Relaxed surfaces of Zn10Sc4Sr3 (P-6m2)

Miller indices refer to the conventional cell with roughly a = 4.3 Å, c = 23.6 Å. A slab's termination, or an adsorbate's site, needn't be the most stable one. Unless it was free, the lattice is the bulk crystal's, which may come from another functional.

A (0001) slab (4 Sc, 3 Sr and 10 Zn atoms), relaxed in PBEsol with the first 11 atoms held:
17
Lattice="4.3233 0 0 -2.1616 3.7441 0 0 0 35.5356" pbc="T T F"
Zn 2.162 1.248 13.506
Zn 0 2.496 13.503
Sc 0 0 14.849
Zn 2.162 1.248 16.414
Zn 0 2.496 16.427
Sc 0 0 18.007
Zn 2.162 1.248 19.566
Zn 0 2.496 19.566
Sc 0 0 21.125
Zn 2.162 1.248 22.718
Zn 0 2.496 22.705
Sr 2.162 1.248 7.758
Sr 0 0 11.291
Sc 0 0 24.275
Zn 2.162 1.248 25.637
Zn 0 2.496 25.636
Sr 0 0 27.781

A (11-22) slab (20 Sc, 15 Sr and 50 Zn atoms), relaxed in PBEsol:
85
Lattice="7.4882 0 0 0 24.1228 0 0 0 26.8707" pbc="T T F"
Sr 0.061 15.647 7.634
Zn 5.006 17.794 8.054
Zn 2.527 17.853 8.054
Sc 0.008 18.957 8.436
Zn 5.003 20.407 8.586
Zn 2.478 20.456 8.583
Sc 7.478 21.878 8.958
Zn 2.495 23.332 9.143
Zn 5.002 23.389 9.154
Sr 1.094 11.466 9.38
Sc 0.018 0.693 9.519
Zn 2.493 2.194 9.656
Zn 5.021 2.184 9.65
Sr 3.76 14.997 9.721
Sc 0.009 3.637 10.04
Zn 2.514 4.826 10.097
Zn 4.987 4.816 10.098
Zn 1.269 17.124 10.205
Zn 6.252 17.105 10.203
Sr 0.008 7.149 10.494
Sc 3.758 18.411 10.568
Zn 1.257 19.958 10.784
Zn 6.248 19.97 10.789
Sc 3.755 21.473 10.988
Zn 1.256 22.939 11.335
Zn 6.244 22.944 11.335
Sr 4.866 10.93 11.399
Sc 3.748 0.355 11.528
Zn 1.261 1.877 11.88
Zn 6.246 1.865 11.875
Sr 7.482 14.482 11.981
Sc 3.751 3.373 12.226
Zn 1.257 4.724 12.34
Zn 6.245 4.726 12.337
Zn 2.492 16.596 12.345
Zn 5.013 16.599 12.346
Sr 3.731 6.902 12.625
Sc 0.008 17.984 12.603
Zn 2.503 19.574 12.889
Zn 5.003 19.561 12.89
Sc 0.007 21.062 13.181
Sr 1.079 10.512 13.435
Zn 2.517 22.573 13.435
Zn 4.985 22.573 13.435
Sc 0.007 24.084 13.69
Zn 2.503 1.449 13.982
Zn 5.003 1.463 13.98
Sr 3.731 14.122 14.246
Sc 0.008 3.04 14.267
Zn 2.492 4.428 14.525
Zn 5.013 4.424 14.524
Zn 1.257 16.299 14.531
Zn 6.245 16.297 14.533
Sc 3.751 17.65 14.644
Sr 7.482 6.541 14.89
Zn 1.261 19.146 14.99
Zn 6.246 19.159 14.996
Sc 3.748 20.668 15.342
Sr 4.866 10.093 15.471
Zn 1.256 22.208 15.536
Zn 6.244 22.203 15.536
Sc 3.755 23.674 15.882
Zn 1.257 1.066 16.087
Zn 6.248 1.054 16.082
Sc 3.758 2.612 16.303
Sr 0.008 13.875 16.376
Zn 1.269 3.899 16.666
Zn 6.252 3.918 16.668
Zn 2.514 16.198 16.773
Zn 4.987 16.208 16.773
Sc 0.009 17.387 16.83
Sr 3.76 6.026 17.149
Zn 2.493 18.83 17.214
Zn 5.021 18.84 17.221
Sc 0.018 20.33 17.352
Sr 1.094 9.558 17.49
Zn 2.495 21.814 17.728
Zn 5.002 21.758 17.717
Sc 7.478 23.268 17.913
Zn 2.478 0.568 18.288
Zn 5.003 0.616 18.285
Sc 0.008 2.066 18.435
Zn 2.527 3.171 18.816
Zn 5.006 3.23 18.817
Sr 0.061 5.377 19.237

A (10-10) slab (12 Sc, 9 Sr and 30 Zn atoms), relaxed in PBEsol with the first 17 atoms held:
51
Lattice="4.3233 0 0 0 23.7322 0 0 0 25.3842" pbc="T T F"
Zn 0 0 11.444
Zn 0 3.139 11.444
Zn 0 6.063 11.444
Zn 0 17.67 11.444
Zn 0 20.594 11.444
Zn 2.162 0 12.692
Zn 2.162 3.152 12.692
Zn 2.162 6.06 12.692
Sr 2.162 11.866 12.692
Zn 2.162 17.672 12.692
Zn 2.162 20.58 12.692
Sc 0 1.559 13.94
Sc 0 4.717 13.94
Sr 0 8.27 13.94
Sr 0 15.463 13.94
Sc 0 19.015 13.94
Sc 0 22.173 13.94
Zn 2.162 5.134 7.663
Zn 2.162 18.599 7.663
Zn 2.162 0 7.84
Zn 2.162 2.554 7.751
Zn 2.162 21.178 7.751
Zn 0 3.118 8.928
Zn 0 5.763 8.863
Zn 0 17.969 8.863
Zn 0 20.614 8.928
Zn 0 0 8.976
Sr 0 11.866 9.213
Sr 2.162 8.144 10.052
Sr 2.162 15.588 10.052
Sc 2.162 1.531 10.248
Sc 2.162 4.653 10.247
Sc 2.162 19.079 10.247
Sc 2.162 22.201 10.248
Zn 2.162 0 15.128
Zn 2.162 3.165 15.153
Zn 2.162 6.084 15.177
Zn 2.162 17.649 15.177
Zn 2.162 20.567 15.153
Sr 0 11.866 16.263
Zn 0 0 16.515
Zn 0 3.162 16.524
Zn 0 6.068 16.542
Zn 0 17.664 16.542
Zn 0 20.57 16.524
Sc 2.162 1.557 17.418
Sc 2.162 22.175 17.418
Sc 2.162 4.677 17.524
Sr 2.162 8.256 17.518
Sr 2.162 15.476 17.518
Sc 2.162 19.055 17.524

A (11-20) slab (20 Sc, 15 Sr and 50 Zn atoms), relaxed in PBEsol:
85
Lattice="7.4882 0 0 0 23.7322 0 0 0 24.0466" pbc="T T F"
Zn 2.494 3.005 7.64
Zn 5.02 3.003 7.638
Zn 2.516 5.68 7.597
Zn 4.992 5.669 7.593
Sr 0.007 7.98 7.579
Sr 0.007 15.752 7.579
Zn 2.516 18.053 7.597
Zn 4.992 18.063 7.593
Zn 2.494 20.727 7.64
Zn 5.02 20.729 7.638
Zn 2.501 0 7.67
Zn 5.009 0 7.669
Sc 0.013 1.502 7.758
Sc 0.013 4.489 7.759
Sc 0.013 19.243 7.759
Sc 0.013 22.231 7.758
Sr 4.87 11.866 7.863
Sr 3.752 8.165 9.723
Sr 3.752 15.568 9.723
Sc 3.756 1.53 9.807
Zn 1.26 5.986 9.824
Zn 6.246 5.967 9.823
Zn 1.26 17.747 9.824
Zn 6.246 17.765 9.823
Sc 3.756 22.202 9.807
Zn 1.261 0 9.893
Zn 6.25 0 9.892
Zn 1.26 3.071 9.883
Zn 6.25 3.077 9.883
Sr 1.075 11.866 9.875
Zn 1.26 20.661 9.883
Zn 6.25 20.655 9.883
Sc 3.752 4.625 9.955
Sc 3.752 19.108 9.955
Zn 2.52 0 12.023
Zn 4.987 0 12.023
Sc 0.007 1.536 12.023
Zn 2.504 3.052 12.023
Zn 5.006 3.063 12.023
Sc 0.015 4.675 12.023
Zn 2.492 6.097 12.023
Zn 5.014 6.079 12.023
Sr 7.472 8.253 12.023
Sr 4.793 11.866 12.023
Sr 7.472 15.479 12.023
Zn 2.492 17.635 12.023
Zn 5.014 17.653 12.023
Sc 0.015 19.057 12.023
Zn 2.504 20.68 12.023
Zn 5.006 20.669 12.023
Sc 0.007 22.196 12.023
Sc 3.752 4.625 14.091
Sc 3.752 19.108 14.091
Zn 1.261 0 14.153
Zn 6.25 0 14.155
Sc 3.756 1.53 14.239
Zn 1.26 3.071 14.163
Zn 6.25 3.077 14.164
Zn 1.26 5.986 14.223
Zn 6.246 5.967 14.223
Sr 1.075 11.866 14.171
Zn 1.26 17.747 14.223
Zn 6.246 17.765 14.223
Zn 1.26 20.661 14.163
Zn 6.25 20.655 14.164
Sc 3.756 22.202 14.239
Sr 3.752 8.165 14.323
Sr 3.752 15.568 14.323
Sr 4.87 11.866 16.183
Sc 0.013 1.502 16.289
Sc 0.013 4.489 16.288
Sc 0.013 19.243 16.288
Sc 0.013 22.231 16.289
Zn 2.501 0 16.377
Zn 5.009 0 16.377
Zn 2.494 3.005 16.407
Zn 5.02 3.003 16.409
Zn 2.516 5.68 16.45
Zn 2.516 18.053 16.45
Zn 2.494 20.727 16.407
Zn 5.02 20.729 16.409
Zn 4.992 5.669 16.454
Sr 0.007 7.98 16.467
Sr 0.007 15.752 16.467
Zn 4.992 18.063 16.454

A (10-13) slab (16 Sc, 12 Sr and 40 Zn atoms), relaxed in PBEsol with the first 26 atoms held:
68
Lattice="4.3233 0 0 2.1616 26.256 0 0 0 28.4825" pbc="T T F"
Sc 2.162 18.44 11.883
Zn 2.162 13.304 12.213
Zn 4.323 16.478 12.335
Sr 4.323 10.773 12.396
Sr 2.162 2.669 12.703
Zn 4.323 23.232 12.77
Zn 4.323 0.141 12.887
Sr 4.323 6.454 13.114
Sc 2.162 21.258 13.217
Zn 2.162 15.933 13.457
Zn 4.323 19.315 13.678
Sc 4.323 13.984 13.916
Zn 4.323 25.861 14.014
Zn 2.162 12.234 14.468
Sc 2.162 24.113 14.568
Zn 2.162 18.781 14.806
Zn 4.323 22.152 15.02
Sc 4.323 16.839 15.267
Zn 4.323 11.702 15.597
Zn 2.162 14.877 15.719
Sr 2.162 9.171 15.78
Sr 4.323 1.068 16.087
Zn 2.162 21.63 16.154
Zn 4.323 24.795 16.271
Sr 2.162 4.853 16.498
Sc 4.323 19.656 16.601
Sc 4.323 0.794 7.847
Zn 2.162 16.269 7.951
Zn 2.162 22.33 8.185
Zn 4.323 25.385 8.387
Sc 4.323 20.028 8.514
Zn 4.323 15.218 8.849
Sr 2.162 12.563 9.004
Zn 2.162 18.422 9.092
Zn 2.162 1.718 9.262
Sr 4.323 4.153 9.36
Zn 2.162 24.711 9.402
Sr 2.162 8.032 9.883
Sc 4.323 22.846 9.901
Zn 4.323 17.599 10.103
Zn 2.162 20.847 10.255
Zn 4.323 1.145 10.547
Sc 2.162 15.629 10.607
Zn 4.323 13.834 11.051
Sc 4.323 25.685 11.194
Zn 4.323 20.354 11.402
Zn 2.162 23.734 11.673
Zn 4.323 14.354 16.812
Zn 2.162 17.738 17.081
Sc 2.162 12.408 17.286
Zn 2.162 24.258 17.431
Zn 4.323 10.679 17.927
Sc 4.323 22.47 17.88
Zn 4.323 17.247 18.226
Zn 2.162 20.492 18.376
Sc 2.162 15.243 18.591
Zn 4.323 13.382 19.089
Sr 4.323 7.64 19.157
Zn 2.162 10.098 19.204
Zn 4.323 19.671 19.39
Sr 4.323 25.546 19.505
Zn 2.162 22.87 19.634
Sr 4.323 3.237 19.669
Sc 2.162 18.066 19.967
Zn 2.162 12.684 20.082
Zn 4.323 15.771 20.299
Zn 4.323 21.821 20.533
Sc 4.323 11.019 20.622

A (11-24) slab (24 Sc, 18 Sr and 60 Zn atoms), relaxed in PBEsol with the first 62 atoms held:
102
Lattice="7.4882 0 0 0 25.2583 0 0 0 31.2169" pbc="T T F"
Sc 3.744 20.094 12.028
Sc 0 1.472 12.146
Zn 2.496 15.122 12.518
Zn 4.992 15.124 12.518
Zn 2.496 2.736 12.606
Zn 4.992 2.734 12.605
Sr 1.248 8.929 12.562
Zn 1.248 21.558 12.562
Zn 6.24 21.558 12.562
Sc 0 16.387 12.978
Sc 3.744 23.023 13.095
Sr 0 4.81 13.362
Zn 2.496 17.869 13.518
Zn 4.992 17.857 13.514
Zn 1.248 24.52 13.641
Zn 6.24 24.507 13.636
Sr 3.744 12.308 13.793
Sc 0 19.354 14.059
Sc 3.744 0.732 14.177
Zn 1.248 14.384 14.549
Zn 6.24 14.382 14.549
Zn 1.248 1.994 14.636
Zn 6.24 1.996 14.637
Sr 4.992 8.189 14.593
Zn 2.496 20.818 14.593
Zn 4.992 20.818 14.593
Sc 3.744 15.647 15.009
Sc 0 22.283 15.127
Sr 3.744 4.07 15.393
Zn 1.248 17.117 15.545
Zn 6.24 17.129 15.55
Zn 2.496 23.767 15.667
Zn 4.992 23.78 15.672
Sr 0 11.568 15.824
Sc 3.744 18.614 16.09
Sc 0 25.25 16.208
Sr 1.248 7.449 16.624
Zn 2.496 13.642 16.58
Zn 4.992 13.644 16.58
Zn 1.248 20.078 16.624
Zn 6.24 20.078 16.624
Zn 2.496 1.256 16.668
Zn 4.992 1.254 16.668
Sc 0 14.907 17.04
Sc 3.744 21.543 17.158
Sr 0 3.33 17.424
Zn 2.496 16.389 17.581
Zn 4.992 16.377 17.576
Zn 1.248 23.04 17.703
Zn 6.24 23.027 17.698
Sr 3.744 10.829 17.855
Sc 0 17.874 18.121
Sc 3.744 24.51 18.239
Zn 1.248 12.904 18.612
Zn 6.24 12.902 18.611
Zn 1.248 0.514 18.699
Zn 6.24 0.516 18.699
Sr 4.992 6.709 18.655
Zn 2.496 19.338 18.655
Zn 4.992 19.338 18.655
Sc 3.744 14.167 19.071
Sc 0 20.803 19.189
Sr 7.487 15.209 7.586
Zn 2.497 17.146 8.465
Zn 4.986 17.139 8.464
Sc 7.484 18.183 9.041
Zn 2.472 19.601 9.465
Zn 5.008 19.597 9.464
Sr 3.73 14.105 9.617
Sc 7.485 20.944 10.076
Zn 1.25 16.012 10.446
Zn 6.232 16.006 10.445
Zn 2.501 22.324 10.524
Zn 4.988 22.34 10.53
Sc 3.742 17.21 11.023
Sc 0.003 23.781 11.157
Zn 1.249 18.702 11.534
Zn 6.236 18.7 11.533
Zn 2.483 0.019 11.593
Zn 5.007 0.016 11.592
Sr 0.002 13.154 11.686
Sr 3.747 2.516 19.502
Zn 1.262 15.613 19.62
Zn 6.226 15.623 19.625
Zn 2.497 22.214 19.692
Zn 4.995 22.225 19.695
Sc 3.744 17.122 20.061
Sc 0.008 23.699 20.196
Sr 1.245 5.91 20.566
Zn 1.241 18.571 20.691
Zn 6.24 18.58 20.697
Zn 2.505 24.893 20.761
Zn 5.012 24.885 20.755
Sc 3.737 19.976 21.14
Sr 0.041 1.635 21.577
Zn 1.264 21.345 21.761
Zn 6.217 21.311 21.753
Sc 3.752 22.749 22.199
Sr 4.92 4.904 22.519
Zn 6.264 23.774 22.746
Zn 1.264 23.821 22.753
Sr 3.816 0.606 23.55

A (11-23) slab (20 Sc, 15 Sr and 50 Zn atoms), relaxed in PBEsol with the first 38 atoms held:
85
Lattice="7.4882 0 0 3.7441 24.6023 0 0 0 28.1003" pbc="T T F"
Sr 7.488 13.776 11.87
Zn 6.24 22.323 11.965
Zn 8.736 22.323 11.965
Sr 3.744 6.268 12.06
Sc 3.744 23.827 12.376
Zn 2.496 15.905 12.452
Zn 4.992 15.907 12.453
Zn 2.496 0.749 12.792
Zn 4.992 0.761 12.796
Sc 7.488 17.203 12.807
Sr 8.736 9.737 13.008
Sc 7.488 2.271 13.208
Zn 4.992 18.713 13.219
Zn 9.984 18.726 13.223
Zn 2.496 3.569 13.563
Zn 4.992 3.567 13.562
Sc 7.488 20.25 13.639
Sr 3.744 13.206 13.956
Sr 7.488 5.698 14.145
Zn 4.992 21.753 14.05
Zn 9.984 21.753 14.05
Zn 6.24 15.335 14.537
Zn 8.736 15.338 14.538
Sc 7.488 23.257 14.461
Zn 1.248 0.191 14.881
Zn 6.24 0.179 14.877
Sc 3.744 16.634 14.892
Sr 4.992 9.167 15.093
Sc 3.744 1.701 15.293
Zn 8.736 18.143 15.305
Zn 6.24 18.156 15.308
Zn 1.248 2.997 15.648
Zn 6.24 2.999 15.648
Sc 3.744 19.68 15.724
Sr 7.488 12.637 16.041
Zn 6.24 21.184 16.135
Zn 8.736 21.184 16.135
Sr 3.744 5.128 16.23
Sr 7.475 15.468 7.607
Zn 4.982 17.509 8.254
Zn 9.986 17.509 8.256
Sc 7.486 18.612 8.75
Zn 5 20.061 9.038
Zn 9.965 20.069 9.039
Sc 7.483 21.473 9.54
Sr 3.754 14.579 9.695
Zn 9.986 22.934 9.858
Zn 4.993 22.964 9.867
Zn 6.232 16.594 10.342
Zn 8.743 16.588 10.338
Sc 7.495 24.384 10.36
Zn 1.263 1.271 10.644
Zn 6.232 1.282 10.649
Sc 3.742 17.862 10.794
Sr 4.97 10.393 11.076
Sc 3.745 2.715 11.156
Zn 6.237 19.389 11.184
Zn 8.736 19.381 11.182
Zn 1.243 3.936 11.337
Zn 6.242 3.943 11.339
Sc 3.745 20.87 11.537
Sc 3.753 22.638 16.566
Zn 2.498 14.951 16.759
Zn 4.988 14.981 16.774
Sc 7.493 16.192 16.946
Zn 6.24 24.127 16.92
Zn 8.739 24.14 16.926
Sr 8.745 8.534 17.025
Sc 7.498 1.047 17.309
Zn 9.984 17.616 17.446
Zn 5.016 17.643 17.461
Sc 7.507 19.127 17.741
Zn 2.503 2.322 17.754
Zn 5.015 2.301 17.752
Zn 4.988 20.508 18.222
Zn 9.981 20.611 18.252
Sr 7.517 4.371 18.415
Sc 7.458 22.046 18.561
Sr 4.995 7.833 19.034
Zn 9.951 23.42 19.063
Zn 4.987 23.507 19.07
Sc 3.746 0.318 19.362
Zn 6.269 1.374 19.841
Zn 1.265 1.465 19.848
Sr 3.822 3.558 20.43

A (11-21) slab (20 Sc, 15 Sr and 50 Zn atoms), relaxed in PBEsol with the first 29 atoms held:
85
Lattice="7.4882 0 0 3.7441 23.8304 0 0 0 25.8374" pbc="T T F"
Sc 3.744 0.964 11.07
Zn 6.24 2.537 11.214
Zn 1.248 2.551 11.215
Sc 3.744 4.109 11.357
Zn 1.248 5.447 11.479
Zn 6.24 5.449 11.479
Sr 3.744 7.647 11.679
Sr 8.736 11.229 12.005
Sr 3.744 14.811 12.332
Zn 6.24 17.008 12.532
Zn 8.736 17.011 12.532
Sc 3.744 18.349 12.654
Zn 6.24 19.92 12.797
Zn 8.736 19.907 12.796
Sc 3.744 21.494 12.94
Zn 6.24 23.046 13.082
Zn 8.736 23.046 13.082
Sc 7.488 0.768 13.223
Zn 2.496 2.341 13.367
Zn 4.992 2.354 13.368
Sc 7.488 3.913 13.51
Zn 2.496 5.253 13.632
Zn 4.992 5.251 13.632
Sr 7.488 7.451 13.832
Sr 4.992 11.033 14.158
Sr 7.488 14.615 14.484
Zn 4.992 16.815 14.685
Zn 9.984 16.812 14.685
Sc 7.488 18.153 14.807
Sr 3.78 15.526 7.928
Sr 8.832 11.716 7.986
Zn 6.261 17.817 8.135
Zn 8.741 17.799 8.136
Sc 3.752 18.979 8.406
Zn 6.227 20.484 8.448
Zn 8.753 20.463 8.448
Sc 3.743 21.956 8.725
Zn 6.234 23.479 8.769
Zn 8.736 23.476 8.769
Sc 7.485 1.138 9
Zn 2.481 2.64 8.999
Zn 4.999 2.659 9.005
Zn 2.501 5.361 9.197
Zn 4.995 5.384 9.21
Sc 7.487 4.149 9.252
Sr 7.523 7.679 9.423
Sr 5.058 11.484 9.984
Sr 7.512 15.149 10.055
Zn 5.006 17.302 10.34
Zn 9.989 17.31 10.34
Sc 7.494 18.633 10.557
Zn 4.997 20.173 10.672
Zn 9.986 20.176 10.671
Sc 7.49 21.728 10.761
Zn 4.991 23.253 10.967
Zn 9.984 23.252 10.967
Zn 4.994 19.75 14.917
Zn 9.982 19.748 14.916
Sc 7.492 21.286 15.112
Zn 4.991 22.824 15.192
Zn 9.984 22.834 15.194
Sc 3.741 0.529 15.393
Zn 1.251 2.087 15.488
Zn 6.24 2.071 15.487
Sc 3.749 3.626 15.607
Zn 1.262 4.942 15.822
Zn 6.239 4.956 15.825
Sr 3.75 7.1 16.114
Sr 8.692 10.772 16.197
Sr 3.767 14.629 16.755
Sc 3.742 18.119 16.889
Zn 6.244 16.888 16.968
Zn 8.739 16.862 16.961
Zn 6.22 19.611 17.147
Zn 8.744 19.585 17.14
Sc 3.734 21.119 17.162
Sc 7.493 0.297 17.432
Zn 6.235 22.604 17.393
Zn 8.736 22.642 17.394
Zn 2.484 1.768 17.712
Zn 5.01 1.775 17.711
Sc 7.493 3.263 17.756
Zn 2.511 4.424 18.038
Zn 4.995 4.441 18.034
Sr 7.525 6.64 18.245

A (11-22) slab (20 Sc, 15 Sr and 50 Zn atoms), relaxed in PBEsol with the first 31 atoms held:
85
Lattice="7.4882 0 0 0 24.1228 0 0 0 26.0797" pbc="T T F"
Sc 0 24.107 11.193
Zn 2.496 1.538 11.476
Zn 4.992 1.551 11.478
Sr 3.744 14.05 11.558
Sc 0 3.091 11.759
Zn 2.496 4.415 12
Zn 4.992 4.412 11.999
Zn 1.248 16.224 11.954
Zn 6.24 16.221 11.953
Sc 3.744 17.545 12.194
Sr 0 6.586 12.395
Zn 1.248 19.085 12.475
Zn 6.24 19.098 12.477
Sc 3.744 20.652 12.76
Sr 4.992 10.124 13.04
Zn 1.248 22.186 13.04
Zn 6.24 22.186 13.04
Sc 3.744 23.719 13.319
Zn 1.248 1.164 13.605
Zn 6.24 1.151 13.602
Sr 0 13.663 13.684
Sc 3.744 2.703 13.885
Zn 1.248 4.025 14.126
Zn 6.24 4.027 14.126
Zn 2.496 15.834 14.08
Zn 4.992 15.836 14.08
Sc 0 17.158 14.321
Sr 3.744 6.199 14.522
Zn 2.496 18.71 14.604
Zn 4.992 18.698 14.602
Sc 0 20.265 14.887
Zn 6.215 17.483 7.749
Zn 1.153 17.823 7.705
Sc 3.743 18.586 8.029
Sr 7.48 7.041 8.225
Zn 6.267 20.034 8.173
Zn 1.336 20.284 8.154
Sc 3.827 21.536 8.627
Zn 1.266 22.932 8.777
Zn 6.26 23.099 8.802
Sr 5.015 10.788 8.978
Sc 3.72 0.393 9.134
Zn 1.241 1.95 9.321
Zn 6.217 1.899 9.304
Sr 0.004 14.651 9.319
Sc 3.738 3.386 9.674
Zn 6.23 4.617 9.735
Zn 1.262 4.664 9.762
Zn 4.949 16.678 9.772
Zn 2.472 16.757 9.754
Sc 7.47 17.995 10.19
Sr 3.766 6.885 10.261
Zn 4.997 19.511 10.37
Zn 2.488 19.563 10.366
Sc 7.473 21.077 10.611
Sr 1.22 10.445 10.949
Zn 2.498 22.598 10.953
Zn 4.998 22.63 10.963
Sr 1.22 9.804 15.131
Zn 4.998 21.741 15.117
Zn 2.498 21.774 15.126
Sc 7.473 23.294 15.468
Zn 2.488 0.686 15.714
Zn 4.997 0.737 15.71
Sr 3.766 13.364 15.818
Sc 7.47 2.253 15.89
Zn 2.472 3.492 16.325
Zn 4.949 3.571 16.307
Zn 1.262 15.584 16.318
Zn 6.23 15.632 16.344
Sc 3.738 16.863 16.405
Sr 0.004 5.598 16.761
Zn 1.241 18.299 16.759
Zn 6.217 18.349 16.776
Sc 3.72 19.856 16.945
Sr 5.015 9.461 17.102
Zn 6.26 21.273 17.278
Zn 1.266 21.44 17.303
Sc 3.827 22.835 17.453
Zn 6.267 0.215 17.907
Sr 7.48 13.208 17.855
Zn 1.336 24.087 17.925
Sc 3.743 1.663 18.051
Zn 6.215 2.766 18.331
Zn 1.153 2.426 18.375

A (11-23) slab (20 Sc, 15 Sr and 50 Zn atoms), relaxed in PBEsol with the first 31 atoms held:
85
Lattice="7.4882 0 0 3.7441 24.6023 0 0 0 25.5097" pbc="T T F"
Sr 4.992 10.307 10.922
Sc 3.744 2.841 11.123
Zn 6.24 19.295 11.138
Zn 8.736 19.283 11.134
Zn 1.248 4.136 11.477
Zn 6.24 4.139 11.478
Sc 3.744 20.82 11.554
Sr 7.488 13.776 11.87
Zn 6.24 22.323 11.965
Zn 8.736 22.323 11.965
Sr 3.744 6.268 12.06
Sc 3.744 23.827 12.376
Zn 2.496 15.905 12.452
Zn 4.992 15.907 12.453
Zn 2.496 0.749 12.792
Zn 4.992 0.761 12.796
Sc 7.488 17.203 12.807
Sr 8.736 9.737 13.008
Sc 7.488 2.271 13.208
Zn 4.992 18.713 13.219
Zn 9.984 18.726 13.223
Zn 2.496 3.569 13.563
Zn 4.992 3.567 13.562
Sc 7.488 20.25 13.639
Sr 3.744 13.206 13.956
Sr 7.488 5.698 14.145
Zn 4.992 21.753 14.05
Zn 9.984 21.753 14.05
Zn 6.24 15.335 14.537
Zn 8.736 15.338 14.538
Sc 7.488 23.257 14.461
Sr 7.529 15.301 7.661
Sr 3.736 7.096 7.979
Zn 6.267 23.963 8.023
Zn 8.7 23.972 8.022
Zn 4.991 17.434 8.251
Zn 10.003 17.462 8.252
Sc 7.485 0.352 8.438
Zn 2.455 1.923 8.591
Zn 5.029 1.935 8.592
Sc 7.49 18.552 8.707
Sr 8.729 10.866 8.985
Zn 5.01 20.006 9.045
Zn 9.961 20.02 9.047
Sc 7.486 3.346 9.074
Zn 2.493 4.542 9.256
Zn 4.997 4.564 9.272
Sc 7.486 21.494 9.451
Sr 3.747 14.492 9.681
Zn 4.97 22.776 9.835
Zn 10.001 22.787 9.839
Sr 7.5 6.78 9.994
Zn 6.244 16.557 10.33
Zn 8.743 16.574 10.335
Sc 7.486 24.375 10.42
Zn 1.251 1.397 10.761
Zn 6.234 1.383 10.76
Sc 3.748 17.809 10.777
Sc 3.744 16.681 14.842
Zn 1.246 0.179 14.867
Zn 6.242 0.165 14.864
Sr 5.033 9.206 14.958
Sc 3.741 1.672 15.206
Zn 8.736 18.135 15.246
Zn 6.239 18.15 15.252
Zn 1.235 2.924 15.712
Zn 6.252 2.907 15.709
Sc 3.743 19.675 15.757
Sr 7.518 12.751 16.153
Zn 6.216 21.265 16.181
Zn 8.764 21.273 16.185
Sr 3.768 4.927 16.327
Sc 3.749 22.628 16.466
Zn 2.509 14.94 16.723
Zn 4.988 14.927 16.712
Sr 8.793 8.595 16.906
Sc 7.487 16.219 16.955
Zn 6.212 23.988 16.979
Zn 8.772 23.97 16.978
Sc 7.49 0.92 17.292
Zn 5.009 17.524 17.364
Zn 9.96 17.536 17.371
Sc 7.492 19.223 17.539
Zn 4.963 1.844 17.675
Zn 2.518 1.88 17.671

A (10-12) slab (12 Sc, 9 Sr and 30 Zn atoms), relaxed in PBEsol with the first 21 atoms held:
51
Lattice="4.3233 0 0 0 24.8855 0 0 0 25.8826" pbc="T T F"
Zn 0 1.491 11.025
Sc 0 18.134 11.041
Sr 0 10.565 11.271
Zn 2.162 23.008 11.271
Sr 2.162 6.76 11.379
Zn 2.162 16.475 11.827
Zn 0 4.28 11.905
Sc 0 21.146 11.992
Zn 2.162 1.128 12.219
Zn 2.162 19.264 12.706
Sc 0 24.119 12.93
Zn 0 16.102 13.018
Zn 2.162 3.902 13.094
Sr 2.162 13.619 13.543
Zn 2.162 22.257 13.651
Sc 0 2.245 13.88
Zn 0 18.876 13.893
Zn 2.162 0.364 14.595
Sc 2.162 17.008 14.612
Sr 2.162 9.438 14.841
Zn 0 21.881 14.841
Zn 0 24.59 7.841
Sr 0 7.657 7.91
Sr 2.162 11.445 7.947
Zn 2.162 5.288 8.355
Zn 0 18.419 8.356
Sc 2.162 22.28 8.466
Zn 0 2.248 8.59
Zn 0 20.718 9.235
Zn 0 4.779 9.384
Zn 2.162 17.463 9.388
Sc 2.162 0.335 9.456
Sr 0 14.849 9.86
Zn 0 23.294 10.041
Zn 2.162 20.009 10.315
Sc 2.162 3.316 10.364
Sr 0 5.512 15.031
Zn 0 15.396 15.454
Sc 2.162 19.992 15.499
Zn 2.162 3.084 15.551
Zn 0 24.833 15.773
Zn 0 18.322 16.307
Sc 2.162 22.947 16.431
Zn 0 2.557 16.682
Zn 2.162 15.017 16.819
Sr 0 12.637 17.054
Zn 0 21.042 17.237
Zn 2.162 17.705 17.34
Sc 2.162 0.934 17.413
Zn 0 23.662 18.037
Sc 0 16.13 18.082
